Relaxed surfaces of BaV8O16 (P-1)

Miller indices refer to the conventional cell with roughly a = 6.0 Å, b = 7.3 Å, c = 7.4 Å, alpha = 86.0°, beta = 77.1°, gamma = 78.5°. A slab's termination, or an adsorbate's site, needn't be the most stable one. Unless it was free, the lattice is the bulk crystal's, which may come from another functional.

A (011) slab with CO added as an adsorbate (Ba4CO65V32, net moment 40 μB), relaxed in r2SCAN+U with the first 29 atoms held:
102
Lattice="9.8103 0 0 -0.0277 12.026 0 0 0 25.6705" pbc="T T F"
O 6.542 5.852 6.932
O 6.511 9.12 6.881
O 6.639 0.1 6.987
O 6.52 3.052 7.035
Ba 9.672 0.028 7.167
V 6.483 4.529 7.94
V 6.356 10.39 7.934
V 6.376 1.441 8.027
O 4.441 1.544 8
O 4.452 7.466 7.994
O 4.405 10.618 7.992
O 2.006 1.507 8.133
O 2.077 4.515 8.146
V 6.347 7.472 8.139
O 4.51 4.504 8.17
O 2.021 7.507 8.164
O 1.907 10.692 8.215
V 3.223 9.035 8.271
V 3.286 3.031 8.42
V 3.272 6.033 8.426
V 3.294 0.052 8.466
O 8.179 4.505 8.636
O 8.161 10.58 8.642
O 8.223 1.5 8.652
O 8.192 7.562 8.703
O 6.336 5.94 9.507
O 6.281 9.135 9.482
O 6.278 0.07 9.565
O 6.351 2.971 9.595
O 0.233 -0.001 9.857
O 0.214 3.034 9.948
V 8.11 3.005 9.933
V 8.181 6.083 9.921
V 7.997 0.029 10.025
V 1.402 4.501 9.992
O 0.211 6.002 9.984
V 1.444 7.556 10.035
V 8.073 9.02 9.958
O 0.202 9.106 9.972
V 1.424 1.497 10.083
O 2.954 2.999 10.105
O 2.945 6.028 10.117
O 2.817 9.135 10.077
V 1.401 10.512 10.124
O 2.991 0.031 10.157
O 8.164 1.5 11.192
O 8.015 4.488 11.245
O 8.035 7.554 11.175
O 7.957 10.561 11.26
Ba 4.906 4.602 11.503
Ba 4.785 10.635 11.721
O 1.629 4.536 11.935
O 1.557 10.615 11.913
O 1.474 1.563 11.963
O 1.544 7.552 11.985
O 6.63 3.032 13
O 6.632 9.049 13.013
V 8.116 1.526 13.066
V 1.586 3.056 13.124
V 8.204 4.568 13.056
O 6.771 5.965 13.062
V 8.151 7.551 13.123
V 8.174 10.648 13.143
O 9.387 0 13.227
V 1.57 0.074 13.238
O 6.83 0.052 13.161
O 9.388 5.993 13.182
V 1.504 6.063 13.191
V 1.423 9.013 13.249
O 9.362 9.132 13.191
O 9.38 3.052 13.307
O 3.287 0.093 13.516
O 3.306 3.011 13.615
O 3.245 9.146 13.643
O 3.296 5.964 13.679
O 1.408 1.552 14.511
O 1.417 4.526 14.523
O 1.385 7.547 14.458
O 1.45 10.601 14.527
V 6.325 3.004 14.693
V 6.304 9.031 14.693
O 7.691 4.42 14.937
V 6.369 6.044 14.866
V 3.23 7.611 15.02
O 7.565 7.568 14.991
O 5.09 10.528 14.95
O 7.607 10.487 14.959
V 6.439 0.019 15.122
O 5.161 1.554 15.081
O 7.657 1.616 15.114
V 3.259 1.67 15.133
O 5.13 7.609 15.129
O 5.184 4.469 15.153
V 3.227 4.705 15.217
V 3.159 10.541 15.226
Ba 9.76 3.044 16.002
O 3.176 0.007 16.098
O 2.956 2.971 16.203
O 3.06 9.231 16.244
O 3.084 5.977 16.275
C 6.217 12.007 17.234
O 6.148 0.017 18.359

A (011) slab with CO added as an adsorbate (Ba4CO65V32, net moment 40 μB), relaxed in r2SCAN+U with the first 29 atoms held:
102
Lattice="9.8103 0 0 -0.0277 12.026 0 0 0 25.6705" pbc="T T F"
O 6.542 5.852 6.932
O 6.511 9.12 6.881
O 6.639 0.1 6.987
O 6.52 3.052 7.035
Ba 9.672 0.028 7.167
V 6.483 4.529 7.94
V 6.356 10.39 7.934
V 6.376 1.441 8.027
O 4.441 1.544 8
O 4.452 7.466 7.994
O 4.405 10.618 7.992
O 2.006 1.507 8.133
O 2.077 4.515 8.146
V 6.347 7.472 8.139
O 4.51 4.504 8.17
O 2.021 7.507 8.164
O 1.907 10.692 8.215
V 3.223 9.035 8.271
V 3.286 3.031 8.42
V 3.272 6.033 8.426
V 3.294 0.052 8.466
O 8.179 4.505 8.636
O 8.161 10.58 8.642
O 8.223 1.5 8.652
O 8.192 7.562 8.703
O 6.336 5.94 9.507
O 6.281 9.135 9.482
O 6.278 0.07 9.565
O 6.351 2.971 9.595
O 0.237 0 9.877
V 8.114 2.997 9.925
V 8.183 6.099 9.914
V 7.981 0.012 10.034
O 0.212 3.032 9.968
V 1.406 4.502 9.998
O 0.211 5.998 9.996
V 1.446 7.557 10.039
V 8.068 9.039 9.975
O 0.212 9.105 9.981
V 1.433 1.495 10.094
O 2.959 3.002 10.104
O 2.951 6.028 10.116
O 2.829 9.131 10.079
V 1.404 10.515 10.131
O 3.001 0.028 10.156
O 8.128 1.497 11.2
O 8.033 7.569 11.187
O 7.953 10.557 11.233
O 8.018 4.492 11.25
Ba 4.913 4.596 11.495
Ba 4.716 10.466 11.692
O 1.659 4.536 11.94
O 1.609 10.604 11.92
O 1.529 1.577 11.968
O 1.585 7.54 11.99
O 6.65 3.047 13.005
V 8.218 4.585 13.034
O 6.687 0.08 13.055
V 8.217 1.582 13.07
V 1.669 3.058 13.136
O 6.789 5.967 13.083
V 8.159 7.552 13.143
O 6.701 9.085 13.133
O 9.44 0.043 13.191
V 1.529 0.076 13.242
O 9.406 5.999 13.191
V 1.536 6.063 13.193
O 9.407 9.104 13.192
V 8.208 10.597 13.178
O 9.411 3.073 13.293
V 1.431 9.006 13.258
O 3.297 0.102 13.591
O 3.37 3.006 13.606
O 3.33 5.959 13.684
O 3.286 9.152 13.669
O 1.421 1.575 14.52
O 1.454 4.518 14.528
O 1.431 7.535 14.47
O 1.442 10.595 14.54
V 6.36 0.057 14.738
V 6.349 3.024 14.696
V 6.394 6.052 14.884
V 6.36 9.069 14.854
O 7.638 1.573 15.031
O 7.707 4.407 14.952
O 7.614 7.546 15.029
V 3.274 7.625 15.021
O 5.111 10.613 15.012
O 7.568 10.644 15.029
V 3.269 1.628 15.146
O 5.205 1.537 15.176
O 5.209 4.48 15.175
V 3.258 4.712 15.23
O 5.159 7.611 15.163
V 3.136 10.579 15.233
Ba 9.781 3.047 15.996
O 3.122 0.027 16.149
O 3.003 2.976 16.18
O 3.094 9.249 16.236
O 3.104 5.985 16.282
C 6.659 9.164 17.168
O 6.972 9.255 18.245

A (011) slab with CO added as an adsorbate (Ba4CO65V32, net moment 40 μB), relaxed in r2SCAN+U with the first 29 atoms held:
102
Lattice="9.8103 0 0 -0.0277 12.026 0 0 0 25.6705" pbc="T T F"
O 6.542 5.852 6.932
O 6.511 9.12 6.881
O 6.639 0.1 6.987
O 6.52 3.052 7.035
Ba 9.672 0.028 7.167
V 6.483 4.529 7.94
V 6.356 10.39 7.934
V 6.376 1.441 8.027
O 4.441 1.544 8
O 4.452 7.466 7.994
O 4.405 10.618 7.992
O 2.006 1.507 8.133
O 2.077 4.515 8.146
V 6.347 7.472 8.139
O 4.51 4.504 8.17
O 2.021 7.507 8.164
O 1.907 10.692 8.215
V 3.223 9.035 8.271
V 3.286 3.031 8.42
V 3.272 6.033 8.426
V 3.294 0.052 8.466
O 8.179 4.505 8.636
O 8.161 10.58 8.642
O 8.223 1.5 8.652
O 8.192 7.562 8.703
O 6.336 5.94 9.507
O 6.281 9.135 9.482
O 6.278 0.07 9.565
O 6.351 2.971 9.595
V 8.11 3.001 9.934
V 8.183 6.091 9.915
O 0.207 12.023 9.861
V 7.992 0.018 10.027
O 0.212 3.032 9.959
V 1.404 4.503 9.997
O 0.211 6.002 9.996
V 1.45 7.558 10.042
V 8.069 9.037 9.97
O 0.211 9.104 9.977
V 1.425 1.499 10.083
O 2.955 3 10.106
O 2.949 6.026 10.118
O 2.827 9.134 10.077
V 1.403 10.511 10.119
O 2.995 0.033 10.156
O 8.15 1.487 11.2
O 8.031 7.565 11.177
O 7.964 10.566 11.236
O 8.012 4.485 11.253
Ba 4.909 4.601 11.504
Ba 4.795 10.559 11.684
O 1.637 4.533 11.941
O 1.587 10.614 11.914
O 1.48 1.559 11.964
O 1.57 7.558 11.994
O 6.64 3.021 13.008
O 6.67 9.084 13.039
V 8.087 1.506 13.074
V 1.589 3.053 13.126
V 8.208 4.566 13.055
O 6.781 5.971 13.065
V 8.156 7.562 13.117
O 6.791 0.008 13.181
V 1.683 0.07 13.224
O 9.392 6 13.174
V 1.501 6.074 13.194
O 9.363 9.151 13.188
V 8.203 10.737 13.167
O 9.385 11.991 13.229
O 9.367 3.028 13.308
V 1.381 9.024 13.261
O 3.364 0.114 13.459
O 3.307 3.014 13.63
O 3.306 5.965 13.679
O 3.266 9.151 13.676
O 1.434 1.531 14.502
O 1.415 4.524 14.524
O 1.397 7.55 14.464
O 1.479 10.617 14.51
V 6.332 3.012 14.705
V 6.346 9.044 14.724
O 7.701 4.42 14.941
V 6.385 6.053 14.869
V 3.256 7.611 15.007
O 7.594 7.569 14.99
O 5.098 10.509 14.992
O 7.595 10.522 15.034
O 5.166 1.579 15.113
O 7.653 1.603 15.116
V 6.429 0.011 15.166
V 3.267 1.686 15.159
O 5.192 4.477 15.152
V 3.229 4.713 15.212
O 5.161 7.619 15.15
V 3.182 10.494 15.239
Ba 9.765 3.025 15.997
O 3.194 0.002 16.067
O 2.946 2.977 16.225
O 3.092 5.978 16.277
O 3.045 9.215 16.281
C 6.172 11.997 17.268
O 6.042 12 18.391

A (011) slab with CO added as an adsorbate (Ba4CO65V32, net moment 40 μB), relaxed in r2SCAN+U with the first 29 atoms held:
102
Lattice="9.8103 0 0 -0.0277 12.026 0 0 0 25.6705" pbc="T T F"
O 6.542 5.852 6.932
O 6.511 9.12 6.881
O 6.639 0.1 6.987
O 6.52 3.052 7.035
Ba 9.672 0.028 7.167
V 6.483 4.529 7.94
V 6.356 10.39 7.934
V 6.376 1.441 8.027
O 4.441 1.544 8
O 4.452 7.466 7.994
O 4.405 10.618 7.992
O 2.006 1.507 8.133
O 2.077 4.515 8.146
V 6.347 7.472 8.139
O 4.51 4.504 8.17
O 2.021 7.507 8.164
O 1.907 10.692 8.215
V 3.223 9.035 8.271
V 3.286 3.031 8.42
V 3.272 6.033 8.426
V 3.294 0.052 8.466
O 8.179 4.505 8.636
O 8.161 10.58 8.642
O 8.223 1.5 8.652
O 8.192 7.562 8.703
O 6.336 5.94 9.507
O 6.281 9.135 9.482
O 6.278 0.07 9.565
O 6.351 2.971 9.595
O 0.236 0.003 9.871
V 8.111 2.994 9.923
V 8.187 6.1 9.91
V 7.983 0.013 10.033
O 0.211 3.035 9.969
V 1.409 4.5 9.999
O 0.212 5.994 9.994
V 1.445 7.555 10.039
V 8.067 9.037 9.978
O 0.209 9.1 9.98
V 1.432 1.496 10.094
O 2.96 3.003 10.104
O 2.952 6.027 10.117
O 2.826 9.132 10.078
V 1.399 10.514 10.127
O 2.996 0.03 10.156
O 8.131 1.495 11.201
O 8.028 7.555 11.188
O 7.964 10.56 11.229
O 8.014 4.494 11.256
Ba 4.923 4.631 11.534
Ba 4.698 10.501 11.667
O 1.657 4.533 11.942
O 1.6 10.608 11.914
O 1.523 1.575 11.968
O 1.583 7.532 11.986
O 6.661 3.047 13.015
V 8.21 4.583 13.028
O 6.676 9.067 13.042
O 6.693 0.072 13.059
V 8.221 1.579 13.073
V 1.665 3.056 13.137
V 8.166 7.532 13.147
O 9.441 0.038 13.199
V 1.53 0.072 13.24
O 6.811 5.959 13.165
O 9.405 5.99 13.198
V 1.543 6.059 13.197
O 9.407 9.096 13.177
V 8.217 10.592 13.169
O 9.41 3.07 13.304
V 1.434 8.999 13.255
O 3.299 0.1 13.579
O 3.372 2.999 13.605
O 3.282 9.159 13.644
O 3.336 5.953 13.673
O 1.429 1.567 14.52
O 1.462 4.515 14.534
O 1.433 7.532 14.465
O 1.442 10.592 14.533
V 6.367 0.037 14.741
V 6.365 3.008 14.708
V 6.347 9.063 14.728
O 7.649 1.55 15.034
O 7.724 4.375 14.993
V 6.454 6.026 15.029
V 3.29 7.621 15.003
O 7.618 7.622 15.025
O 5.112 10.592 14.985
O 7.546 10.583 15.019
V 3.279 1.624 15.139
O 5.176 7.629 15.116
O 5.214 1.521 15.173
O 5.218 4.462 15.171
V 3.27 4.705 15.222
V 3.141 10.569 15.221
Ba 9.797 3.022 16.005
O 3.134 0.015 16.134
O 3.016 2.966 16.179
O 3.095 9.238 16.221
O 3.145 5.98 16.278
C 6.488 6.118 17.25
O 6.565 6.144 18.374

A (011) slab with CO added as an adsorbate (Ba4CO65V32, net moment 40 μB), relaxed in r2SCAN+U with the first 29 atoms held:
102
Lattice="9.8103 0 0 -0.0277 12.026 0 0 0 25.6705" pbc="T T F"
O 6.542 5.852 6.932
O 6.511 9.12 6.881
O 6.639 0.1 6.987
O 6.52 3.052 7.035
Ba 9.672 0.028 7.167
V 6.483 4.529 7.94
V 6.356 10.39 7.934
V 6.376 1.441 8.027
O 4.441 1.544 8
O 4.452 7.466 7.994
O 4.405 10.618 7.992
O 2.006 1.507 8.133
O 2.077 4.515 8.146
V 6.347 7.472 8.139
O 4.51 4.504 8.17
O 2.021 7.507 8.164
O 1.907 10.692 8.215
V 3.223 9.035 8.271
V 3.286 3.031 8.42
V 3.272 6.033 8.426
V 3.294 0.052 8.466
O 8.179 4.505 8.636
O 8.161 10.58 8.642
O 8.223 1.5 8.652
O 8.192 7.562 8.703
O 6.336 5.94 9.507
O 6.281 9.135 9.482
O 6.278 0.07 9.565
O 6.351 2.971 9.595
O 0.237 0.002 9.872
V 8.111 2.996 9.925
V 8.186 6.099 9.911
V 7.984 0.014 10.032
O 0.211 3.035 9.969
V 1.409 4.5 9.999
O 0.212 5.996 9.994
V 1.445 7.554 10.039
V 8.068 9.036 9.977
O 0.209 9.1 9.979
V 1.432 1.497 10.093
O 2.959 3.002 10.104
O 2.952 6.028 10.117
O 2.827 9.131 10.077
V 1.398 10.514 10.126
O 2.997 0.03 10.156
O 8.132 1.495 11.201
O 8.03 7.555 11.187
O 7.963 10.561 11.228
O 8.015 4.495 11.256
Ba 4.923 4.63 11.533
Ba 4.701 10.5 11.664
O 1.657 4.534 11.941
O 1.6 10.606 11.913
O 1.524 1.577 11.967
O 1.584 7.534 11.987
O 6.663 3.044 13.011
V 8.211 4.585 13.033
O 6.678 9.07 13.041
O 6.695 0.072 13.058
V 8.225 1.578 13.073
V 1.665 3.057 13.136
V 8.163 7.535 13.148
O 9.443 0.038 13.197
V 1.537 0.073 13.239
O 6.806 5.961 13.16
O 9.407 5.991 13.2
V 1.541 6.06 13.196
O 9.406 9.095 13.176
V 8.219 10.595 13.167
O 9.413 3.07 13.302
V 1.433 9 13.255
O 3.302 0.097 13.574
O 3.372 3.002 13.603
O 3.283 9.162 13.645
O 3.335 5.956 13.674
O 1.432 1.568 14.519
O 1.464 4.517 14.534
O 1.433 7.535 14.465
O 1.444 10.592 14.533
V 6.369 0.038 14.741
V 6.368 3.008 14.703
V 6.352 9.068 14.728
O 7.652 1.55 15.033
O 7.728 4.375 14.988
V 6.45 6.035 15.021
V 3.29 7.623 15
O 7.615 7.618 15.03
O 5.115 10.592 14.988
O 7.55 10.587 15.019
V 3.28 1.627 15.139
O 5.174 7.641 15.11
O 5.216 1.523 15.171
O 5.22 4.458 15.161
V 3.273 4.705 15.22
V 3.143 10.568 15.22
Ba 9.796 3.025 16.004
O 3.136 0.015 16.132
O 3.018 2.97 16.179
O 3.095 9.238 16.221
O 3.157 5.98 16.278
C 6.277 6.109 17.255
O 6.169 6.139 18.376

A (011) slab with CO added as an adsorbate (Ba4CO65V32, net moment 40 μB), relaxed in r2SCAN+U with the first 29 atoms held:
102
Lattice="9.8103 0 0 -0.0277 12.026 0 0 0 25.6705" pbc="T T F"
O 6.542 5.852 6.932
O 6.511 9.12 6.881
O 6.639 0.1 6.987
O 6.52 3.052 7.035
Ba 9.672 0.028 7.167
V 6.483 4.529 7.94
V 6.356 10.39 7.934
V 6.376 1.441 8.027
O 4.441 1.544 8
O 4.452 7.466 7.994
O 4.405 10.618 7.992
O 2.006 1.507 8.133
O 2.077 4.515 8.146
V 6.347 7.472 8.139
O 4.51 4.504 8.17
O 2.021 7.507 8.164
O 1.907 10.692 8.215
V 3.223 9.035 8.271
V 3.286 3.031 8.42
V 3.272 6.033 8.426
V 3.294 0.052 8.466
O 8.179 4.505 8.636
O 8.161 10.58 8.642
O 8.223 1.5 8.652
O 8.192 7.562 8.703
O 6.336 5.94 9.507
O 6.281 9.135 9.482
O 6.278 0.07 9.565
O 6.351 2.971 9.595
V 8.11 3.001 9.934
V 8.183 6.091 9.914
O 0.207 12.023 9.86
V 7.993 0.019 10.027
O 0.212 3.032 9.958
V 1.403 4.503 9.996
O 0.211 6.001 9.994
V 1.449 7.558 10.042
V 8.069 9.037 9.97
O 0.211 9.104 9.976
V 1.425 1.498 10.083
O 2.954 3 10.105
O 2.949 6.026 10.118
O 2.827 9.134 10.077
V 1.403 10.511 10.12
O 2.995 0.033 10.155
O 8.15 1.488 11.2
O 8.032 7.565 11.177
O 7.963 10.566 11.236
O 8.013 4.485 11.252
Ba 4.907 4.599 11.504
Ba 4.796 10.563 11.685
O 1.634 4.534 11.94
O 1.585 10.616 11.913
O 1.477 1.56 11.964
O 1.568 7.558 11.993
O 6.64 3.021 13.008
O 6.669 9.082 13.038
V 8.086 1.507 13.074
V 1.587 3.053 13.126
V 8.207 4.567 13.053
O 6.78 5.97 13.065
V 8.155 7.561 13.117
O 6.789 0.009 13.18
V 1.683 0.072 13.224
O 9.39 6.001 13.175
V 1.502 6.074 13.194
O 9.362 9.152 13.189
V 8.202 10.738 13.168
O 9.384 11.991 13.23
O 9.365 3.029 13.308
V 1.38 9.025 13.261
O 3.363 0.119 13.456
O 3.305 3.017 13.628
O 3.305 5.965 13.678
O 3.263 9.152 13.676
O 1.431 1.533 14.502
O 1.413 4.525 14.523
O 1.395 7.55 14.463
O 1.478 10.618 14.51
V 6.331 3.013 14.704
V 6.344 9.045 14.723
O 7.699 4.422 14.94
V 6.383 6.054 14.868
V 3.253 7.612 15.007
O 7.591 7.569 14.99
O 5.095 10.509 14.988
O 7.591 10.522 15.033
O 5.164 1.582 15.11
O 7.651 1.605 15.116
O 5.158 7.62 15.148
V 6.426 0.012 15.165
V 3.266 1.687 15.157
O 5.19 4.479 15.152
V 3.227 4.713 15.212
V 3.18 10.494 15.239
Ba 9.762 3.028 15.997
O 3.194 0.001 16.066
O 2.945 2.978 16.224
O 3.09 5.978 16.275
O 3.045 9.215 16.282
C 6.132 11.988 17.265
O 5.955 11.98 18.381
